Relaxed structures: R-3m Ba3Nb2O8(01-12) on Pm-3m SrTiO3(100)

2 cells of Ba3Nb2O8(01-12) on 6 of SrTiO3(100), with [01-1-1] along [010]; the film is strained by −1.4% and −2.5% in the plane and +2.0% along its normal. The learned potential PET-MAD placed the film on the substrate, for up to three pairs of terminations. DFT then relaxed up to 6 Å on each side of the interface, with the rest of the substrate held and the rest of the film rigid, and the same atoms of each slab alone.

The interface (24 Ba, 16 Nb, 154 O, 30 Sr and 30 Ti atoms), relaxed in r2SCAN+rVV10:
254
Lattice="7.804 0 0 0 11.7059 0 0 0 51.2" pbc="T T F"
O 1.948 1.948 6.505
O 5.85 1.948 6.505
O 1.948 5.85 6.505
O 5.85 5.85 6.505
O 1.948 9.752 6.505
O 5.85 9.752 6.505
Sr 0.004 0.002 6.714
Sr 3.906 0.002 6.714
Sr 0.004 3.904 6.714
Sr 3.906 3.904 6.714
Sr 0.004 7.806 6.714
Sr 3.906 7.806 6.714
Ti 1.952 1.952 8.406
Ti 5.854 1.952 8.406
Ti 1.952 5.854 8.406
Ti 5.854 5.854 8.406
Ti 1.952 9.756 8.406
Ti 5.854 9.756 8.406
O 3.901 1.949 8.451
O 7.803 1.949 8.451
O 1.95 3.9 8.45
O 5.852 3.9 8.45
O 3.901 5.851 8.451
O 7.803 5.851 8.451
O 1.95 7.802 8.45
O 5.852 7.802 8.45
O 3.901 9.753 8.451
O 7.803 9.753 8.451
O 1.95 11.704 8.45
O 5.852 11.704 8.45
O 1.95 1.949 10.417
O 5.852 1.949 10.417
O 1.95 5.851 10.417
O 5.852 5.851 10.417
O 1.95 9.753 10.417
O 5.852 9.753 10.417
Sr 0.002 0.001 10.459
Sr 3.904 0.001 10.459
Sr 0.002 3.903 10.459
Sr 3.904 3.903 10.459
Sr 0.002 7.805 10.459
Sr 3.904 7.805 10.459
O 1.951 0 12.352
O 5.853 0 12.352
O 0 1.951 12.352
Ti 1.951 1.951 12.352
O 3.902 1.951 12.352
Ti 5.853 1.951 12.352
O 1.951 3.902 12.352
O 5.853 3.902 12.352
O 0 5.853 12.352
Ti 1.951 5.853 12.352
O 3.902 5.853 12.352
Ti 5.853 5.853 12.352
O 1.951 7.804 12.352
O 5.853 7.804 12.352
O 0 9.755 12.352
Ti 1.951 9.755 12.352
O 3.902 9.755 12.352
Ti 5.853 9.755 12.352
Sr 0 0 14.303
Sr 3.902 0 14.303
O 1.951 1.951 14.303
O 5.853 1.951 14.303
Sr 0 3.902 14.303
Sr 3.902 3.902 14.303
O 1.951 5.853 14.303
O 5.853 5.853 14.303
Sr 0 7.804 14.303
Sr 3.902 7.804 14.303
O 1.951 9.755 14.303
O 5.853 9.755 14.303
O 1.951 0 16.254
O 5.853 0 16.254
O 0 1.951 16.254
Ti 1.951 1.951 16.254
O 3.902 1.951 16.254
Ti 5.853 1.951 16.254
O 1.951 3.902 16.254
O 5.853 3.902 16.254
O 0 5.853 16.254
Ti 1.951 5.853 16.254
O 3.902 5.853 16.254
Ti 5.853 5.853 16.254
O 1.951 7.804 16.254
O 5.853 7.804 16.254
O 0 9.755 16.254
Ti 1.951 9.755 16.254
O 3.902 9.755 16.254
Ti 5.853 9.755 16.254
Sr 0 0 18.205
Sr 3.902 0 18.205
O 1.951 1.951 18.205
O 5.853 1.951 18.205
Sr 0 3.902 18.205
Sr 3.902 3.902 18.205
O 1.951 5.853 18.205
O 5.853 5.853 18.205
Sr 0 7.804 18.205
Sr 3.902 7.804 18.205
O 1.951 9.755 18.205
O 5.853 9.755 18.205
O 0.017 1.935 20.114
Ti 1.914 1.951 20.114
O 5.87 3.901 20.096
O 0.017 5.867 20.113
Ti 1.917 5.859 20.113
O 1.978 7.818 20.113
O 0.023 9.755 20.119
Ti 1.918 9.755 20.113
O 1.978 11.693 20.124
O 5.857 0.004 20.178
O 3.901 1.96 20.174
Ti 5.832 1.967 20.18
O 1.952 3.904 20.225
O 3.899 5.842 20.178
Ti 5.836 5.838 20.181
O 5.856 7.798 20.176
O 3.916 9.755 20.19
Ti 5.83 9.757 20.163
Sr 3.903 -0.001 22.128
Sr 7.738 0.016 22.14
O 1.89 1.806 22.085
O 5.908 2.042 22.101
Sr 3.94 3.906 22.139
O 5.911 5.756 22.098
O 1.882 6.021 22.088
Sr 3.913 7.805 22.127
Sr 7.73 7.803 22.138
O 1.921 9.745 22.14
O 5.966 9.747 22.091
Sr 7.699 3.911 22.243
O 1.984 3.893 23.844
O 3.879 1.9 23.891
Ti 1.906 2.021 23.876
Ti 1.903 5.877 23.885
O 3.887 5.863 23.875
O 3.952 9.733 23.913
O 5.914 11.703 23.947
O 5.907 7.781 23.957
Ti 5.76 9.749 24.027
Ti 1.938 9.788 23.968
O 0.069 1.927 24.095
Ti 5.698 1.889 24.122
O 0.059 5.847 24.1
Ti 5.699 5.897 24.127
O 0.106 9.717 24.148
O 5.808 3.885 24.243
O 1.985 7.769 24.313
O 1.976 11.666 24.267
O 5.704 1.961 26.029
O 5.697 5.808 26.036
O 6.042 9.755 25.952
Ba 7.725 0.239 26.196
Ba 7.712 7.56 26.193
Nb 5.397 3.881 26.454
O 3.625 3.878 26.65
O 3.231 9.992 27.335
Nb 5.03 9.807 27.528
O 0.919 2.321 27.819
O 0.896 5.518 27.862
Ba 3.443 1.341 28.114
Ba 3.479 6.384 28.108
O 5.949 3.887 28.198
O 1.393 8.143 28.238
O 1.22 11.428 28.345
O 5.537 8.262 28.394
O 5.683 11.293 28.379
Nb 1.11 3.906 28.758
Nb 1.622 9.779 29.113
O 2.851 3.918 29.42
Ba 7.371 0.991 30.007
Ba 7.398 6.882 29.97
O 0.071 3.876 30.29
O 0.164 9.662 30.272
O 3.011 9.859 30.311
O 4.666 1.162 30.53
O 4.679 6.623 30.543
Ba 5.261 3.897 30.927
Ba 5.388 9.74 31.055
O 1.716 1.064 31.333
O 1.723 6.775 31.308
Nb 3.44 0.965 31.937
Nb 3.44 6.818 31.937
O 6.814 2.438 32.686
O 6.833 5.296 32.689
O 6.814 8.29 32.686
O 6.833 11.149 32.689
Ba 1.331 3.867 32.834
Ba 1.331 9.72 32.834
O 3.645 2.466 32.985
O 3.633 5.327 33
O 3.645 8.319 32.985
O 3.633 11.18 33
Nb 7.024 0.944 33.742
Nb 7.024 6.797 33.742
O 0.895 0.947 34.494
O 0.895 6.8 34.494
Ba 5.104 3.881 34.731
Ba 5.104 9.734 34.731
O 5.728 0.94 35.067
O 5.728 6.793 35.067
O 2.489 3.877 35.379
O 2.489 9.73 35.379
Ba 3.114 0.959 35.718
Ba 3.114 6.812 35.718
O 7.317 3.924 35.962
O 7.317 9.777 35.962
Nb 1.194 3.891 36.706
Nb 1.194 9.744 36.706
O 4.587 2.37 37.458
O 4.568 5.364 37.455
O 4.587 8.223 37.458
O 4.568 11.217 37.455
Ba 6.889 0.941 37.603
Ba 6.889 6.794 37.603
O 1.387 2.401 37.769
O 1.399 5.392 37.754
O 1.387 8.254 37.769
O 1.399 11.245 37.754
Nb 4.777 3.87 38.511
Nb 4.777 9.723 38.511
O 6.458 3.936 39.239
O 6.458 9.789 39.239
Ba 2.876 0.945 39.48
Ba 2.876 6.798 39.48
O 3.482 3.807 39.852
O 3.482 9.659 39.852
O 0.236 1.15 40.166
O 0.236 7.003 40.166
Ba 0.858 3.903 40.516
Ba 0.858 9.756 40.516
O 5.139 0.895 40.707
O 5.139 6.748 40.707
Nb 6.784 1.019 41.521
Nb 6.784 6.872 41.521
O 2.326 5.666 41.942
O 2.326 11.519 41.942
Ba 4.657 4.118 42.237
Ba 4.657 9.971 42.237
O 7.107 5.281 42.403
O 7.107 11.134 42.403
O 6.943 2.571 42.52
O 6.943 8.424 42.52
O 2.469 2.764 42.951
O 2.469 8.617 42.951
Nb 2.682 0.924 43.394
Nb 2.682 6.777 43.394
O 4.376 0.401 43.805
O 4.376 6.254 43.805
Ba 0.559 3.971 44.22
Ba 0.559 9.825 44.22
O 1.477 0.47 44.708
O 1.477 6.323 44.708

The strained slab of R-3m Ba3Nb2O8(01-12) alone (24 Ba, 16 Nb and 64 O atoms), relaxed in r2SCAN+rVV10:
104
Lattice="7.804 0 0 0 11.7059 0 0 0 32" pbc="T T F"
O 6.685 3.338 6.503
O 6.662 9.299 6.51
Ba 7.653 1.023 6.992
Ba 7.615 6.95 7.011
O 3.804 3.357 7.418
O 3.779 9.303 7.487
Nb 5.508 3.85 7.816
Nb 5.503 9.741 7.867
O 5.714 5.7 8.224
O 5.763 11.56 8.356
O 1.228 5.525 8.706
O 1.265 11.377 8.731
O 1.071 2.374 8.811
O 1.087 8.229 8.82
Ba 3.538 1.226 9.017
Ba 3.541 7.061 9.007
O 5.857 2.776 9.293
O 5.874 8.578 9.268
Nb 1.397 3.965 9.691
Nb 1.42 9.813 9.711
O 3.041 3.834 10.511
O 3.043 9.655 10.568
Ba 7.341 0.999 10.697
Ba 7.348 6.847 10.717
O 0.146 4.083 11.049
O 0.146 9.925 11.047
O 4.725 0.902 11.389
O 4.721 6.745 11.382
Ba 5.316 3.886 11.751
Ba 5.327 9.743 11.755
O 1.744 1.03 11.988
O 1.738 6.875 12.002
Nb 3.421 0.973 12.718
Nb 3.421 6.826 12.718
O 6.795 2.446 13.468
O 6.813 5.304 13.471
O 6.795 8.299 13.468
O 6.813 11.157 13.471
Ba 1.312 3.876 13.616
Ba 1.312 9.729 13.616
O 3.625 2.474 13.766
O 3.614 5.335 13.782
O 3.625 8.327 13.766
O 3.614 11.188 13.782
Nb 7.004 0.952 14.523
Nb 7.004 6.805 14.523
O 0.876 0.955 15.276
O 0.876 6.808 15.276
Ba 5.085 3.889 15.513
Ba 5.085 9.742 15.513
O 5.709 0.949 15.848
O 5.709 6.802 15.848
O 2.47 3.885 16.161
O 2.47 9.738 16.161
Ba 3.095 0.967 16.5
Ba 3.095 6.82 16.5
O 7.298 3.932 16.744
O 7.298 9.785 16.744
Nb 1.175 3.9 17.487
Nb 1.175 9.753 17.487
O 4.567 2.378 18.24
O 4.549 5.372 18.237
O 4.567 8.231 18.24
O 4.549 11.225 18.237
Ba 6.87 0.949 18.385
Ba 6.87 6.802 18.385
O 1.379 5.401 18.535
O 1.379 11.254 18.535
O 1.368 2.409 18.551
O 1.368 8.262 18.551
Nb 4.758 3.879 19.293
Nb 4.758 9.732 19.293
O 6.439 3.945 20.021
O 6.439 9.798 20.021
Ba 2.857 0.954 20.262
Ba 2.857 6.806 20.262
O 3.462 3.815 20.634
O 3.462 9.668 20.634
O 0.217 1.158 20.948
O 0.217 7.011 20.948
Ba 0.839 3.912 21.297
Ba 0.839 9.764 21.297
O 5.12 0.903 21.488
O 5.12 6.756 21.488
Nb 6.765 1.028 22.303
Nb 6.765 6.881 22.303
O 2.306 5.674 22.723
O 2.306 11.527 22.723
Ba 4.638 4.126 23.019
Ba 4.638 9.979 23.019
O 7.088 5.289 23.184
O 7.088 11.142 23.184
O 6.924 2.579 23.302
O 6.924 8.432 23.302
O 2.45 2.772 23.733
O 2.45 8.626 23.733
Nb 2.662 0.933 24.176
Nb 2.662 6.786 24.176
O 4.357 0.41 24.587
O 4.357 6.263 24.587
Ba 0.54 3.98 25.002
Ba 0.54 9.833 25.002
O 1.458 0.478 25.489
O 1.458 6.331 25.489

The interface (24 Ba, 16 Nb, 154 O, 30 Sr and 30 Ti atoms), relaxed in r2SCAN+rVV10:
254
Lattice="7.804 0 0 0 11.7059 0 0 0 51.84" pbc="T T F"
O 1.989 0.035 6.663
O 5.891 0.035 6.663
O 0.046 1.98 6.669
O 3.948 1.98 6.669
O 1.989 3.937 6.663
O 5.891 3.937 6.663
O 0.046 5.881 6.669
O 3.948 5.881 6.669
O 1.989 7.839 6.663
O 5.891 7.839 6.663
O 0.046 9.783 6.669
O 3.948 9.783 6.669
Ti 1.89 1.905 6.757
Ti 5.792 1.905 6.757
Ti 1.89 5.806 6.757
Ti 5.792 5.806 6.757
Ti 1.89 9.708 6.757
Ti 5.792 9.708 6.757
Sr 3.867 3.886 8.497
Sr 7.769 3.886 8.497
Sr 3.867 7.787 8.497
Sr 7.769 7.787 8.497
Sr 3.867 11.69 8.497
Sr 7.769 11.69 8.497
O 1.97 1.957 8.597
O 5.872 1.957 8.597
O 1.97 5.859 8.597
O 5.872 5.859 8.597
O 1.97 9.761 8.597
O 5.872 9.761 8.597
O 1.979 0.001 10.548
O 5.881 0.001 10.548
O 0.022 1.952 10.547
O 3.924 1.952 10.547
O 1.979 3.902 10.548
O 5.881 3.902 10.548
O 0.022 5.854 10.547
O 3.924 5.854 10.547
O 1.979 7.804 10.548
O 5.881 7.804 10.548
O 0.022 9.756 10.547
O 3.924 9.756 10.547
Ti 1.908 1.948 10.565
Ti 5.81 1.948 10.565
Ti 1.908 5.85 10.565
Ti 5.81 5.85 10.565
Ti 1.908 9.752 10.565
Ti 5.81 9.752 10.565
Sr 0 0 12.487
Sr 3.902 0 12.487
O 1.951 1.951 12.487
O 5.853 1.951 12.487
Sr 0 3.902 12.487
Sr 3.902 3.902 12.487
O 1.951 5.853 12.487
O 5.853 5.853 12.487
Sr 0 7.804 12.487
Sr 3.902 7.804 12.487
O 1.951 9.755 12.487
O 5.853 9.755 12.487
O 1.951 0 14.438
O 5.853 0 14.438
O 0 1.951 14.438
Ti 1.951 1.951 14.438
O 3.902 1.951 14.438
Ti 5.853 1.951 14.438
O 1.951 3.902 14.438
O 5.853 3.902 14.438
O 0 5.853 14.438
Ti 1.951 5.853 14.438
O 3.902 5.853 14.438
Ti 5.853 5.853 14.438
O 1.951 7.804 14.438
O 5.853 7.804 14.438
O 0 9.755 14.438
Ti 1.951 9.755 14.438
O 3.902 9.755 14.438
Ti 5.853 9.755 14.438
Sr 0 0 16.389
Sr 3.902 0 16.389
O 1.951 1.951 16.389
O 5.853 1.951 16.389
Sr 0 3.902 16.389
Sr 3.902 3.902 16.389
O 1.951 5.853 16.389
O 5.853 5.853 16.389
Sr 0 7.804 16.389
Sr 3.902 7.804 16.389
O 1.951 9.755 16.389
O 5.853 9.755 16.389
O 1.951 0 18.34
O 5.853 0 18.34
O 0 1.951 18.34
Ti 1.951 1.951 18.34
O 3.902 1.951 18.34
Ti 5.853 1.951 18.34
O 1.951 3.902 18.34
O 5.853 3.902 18.34
O 0 5.853 18.34
Ti 1.951 5.853 18.34
O 3.902 5.853 18.34
Ti 5.853 5.853 18.34
O 1.951 7.804 18.34
O 5.853 7.804 18.34
O 0 9.755 18.34
Ti 1.951 9.755 18.34
O 3.902 9.755 18.34
Ti 5.853 9.755 18.34
Sr 3.897 3.885 20.244
Sr 7.802 3.892 20.229
O 1.959 5.845 20.249
Sr 3.893 7.821 20.232
Sr 7.803 7.811 20.227
Sr 7.789 -0.001 20.254
O 1.982 1.908 20.318
O 5.841 1.936 20.284
O 5.85 5.85 20.256
O 1.998 9.81 20.315
O 5.808 9.779 20.287
Sr 3.908 11.704 20.274
O 0.02 1.935 22.218
O 1.961 3.899 22.217
O 5.833 3.91 22.192
Ti 1.967 5.847 22.245
Ti 5.809 5.848 22.203
O 3.905 5.862 22.175
O 7.799 5.855 22.157
O 1.955 7.815 22.163
O 5.835 7.806 22.166
O 0.006 9.763 22.179
Ti 1.957 1.958 22.3
O 3.899 1.953 22.319
Ti 5.83 1.954 22.31
Ti 1.937 9.739 22.312
Ti 5.831 9.754 22.312
O 5.816 11.701 22.277
O 3.889 9.742 22.4
O 1.985 11.699 22.407
Sr 7.737 7.675 23.83
Sr 7.747 4.007 23.857
Sr 7.754 11.694 23.946
Sr 3.916 7.739 24.011
Sr 3.949 3.989 24.123
O 1.993 5.93 24.102
O 5.836 5.903 24.131
Sr 3.961 0.044 24.195
O 5.93 1.998 24.182
O 5.995 9.677 24.197
O 1.929 2.062 24.31
O 1.78 9.559 24.323
O 7.626 4.709 26.177
O 7.588 0.007 26.41
O 4.582 4.587 26.535
Ba 0.953 2.454 26.634
Ba 0.493 9.13 26.654
O 4.507 0.088 26.825
Nb 6.157 5.503 26.941
O 6.087 7.398 26.95
Nb 6.162 0.041 27.597
O 1.658 7.404 28.281
O 1.808 4.237 28.512
O 2.028 10.093 28.483
Ba 4.277 8.578 28.594
O 6.409 10.196 28.616
O 2.113 1.533 28.687
O 6.462 1.534 28.66
Ba 4.273 3.139 28.65
O 6.336 4.975 28.728
Nb 1.968 5.892 29.294
Nb 2.219 11.605 29.523
O 3.696 6.057 29.934
Ba 0.249 2.98 30.313
Ba 0.251 8.786 30.442
O 3.762 11.446 30.494
O 0.789 5.936 30.725
O 0.827 11.567 30.74
O 5.41 8.619 31.013
O 5.428 2.96 31.058
Ba 5.963 5.806 31.348
Ba 6.071 0.02 31.402
O 2.436 2.97 31.658
O 2.409 8.739 31.722
Nb 4.119 2.914 32.377
Nb 4.119 8.767 32.377
O 7.512 1.392 33.129
O 7.493 4.386 33.126
O 7.512 7.245 33.129
O 7.493 10.239 33.126
Ba 2.01 5.816 33.274
Ba 2.01 11.669 33.274
O 4.312 1.423 33.44
O 4.324 4.414 33.425
O 4.312 7.276 33.44
O 4.324 10.267 33.425
Nb 7.703 2.893 34.182
Nb 7.703 8.746 34.182
O 1.575 2.896 34.934
O 1.575 8.749 34.934
Ba 5.784 5.829 35.171
Ba 5.784 11.682 35.171
O 6.407 2.889 35.507
O 6.407 8.742 35.507
O 3.168 5.825 35.819
O 3.168 11.678 35.819
Ba 3.793 2.908 36.158
Ba 3.793 8.761 36.158
O 0.193 0.02 36.402
O 0.193 5.873 36.402
Nb 1.873 5.84 37.146
Nb 1.873 11.693 37.146
O 5.247 1.46 37.895
O 5.266 4.318 37.898
O 5.247 7.313 37.895
O 5.266 10.171 37.898
Ba 7.568 2.889 38.043
Ba 7.568 8.742 38.043
O 2.078 1.488 38.194
O 2.066 4.349 38.209
O 2.078 7.341 38.194
O 2.066 10.202 38.209
Nb 5.457 5.819 38.951
Nb 5.457 11.672 38.951
O 7.138 0.032 39.679
O 7.138 5.885 39.679
Ba 3.556 2.894 39.92
Ba 3.556 8.747 39.92
O 4.161 5.755 40.292
O 4.161 11.608 40.292
O 0.915 3.099 40.606
O 0.915 8.951 40.606
Ba 1.537 -0.001 40.956
Ba 1.537 5.852 40.956
O 5.818 2.843 41.147
O 5.818 8.696 41.147
Nb 7.463 2.968 41.961
Nb 7.463 8.821 41.961
O 3.005 1.761 42.382
O 3.005 7.614 42.382
Ba 5.336 0.214 42.677
Ba 5.336 6.067 42.677
O 7.787 1.376 42.843
O 7.787 7.229 42.843
O 7.622 4.52 42.96
O 7.622 10.373 42.96
O 3.148 4.713 43.391
O 3.148 10.566 43.391
Nb 3.361 2.873 43.834
Nb 3.361 8.726 43.834
O 5.056 2.35 44.245
O 5.056 8.203 44.245
Ba 1.238 0.067 44.66
Ba 1.238 5.92 44.66
O 2.156 2.419 45.148
O 2.156 8.272 45.148
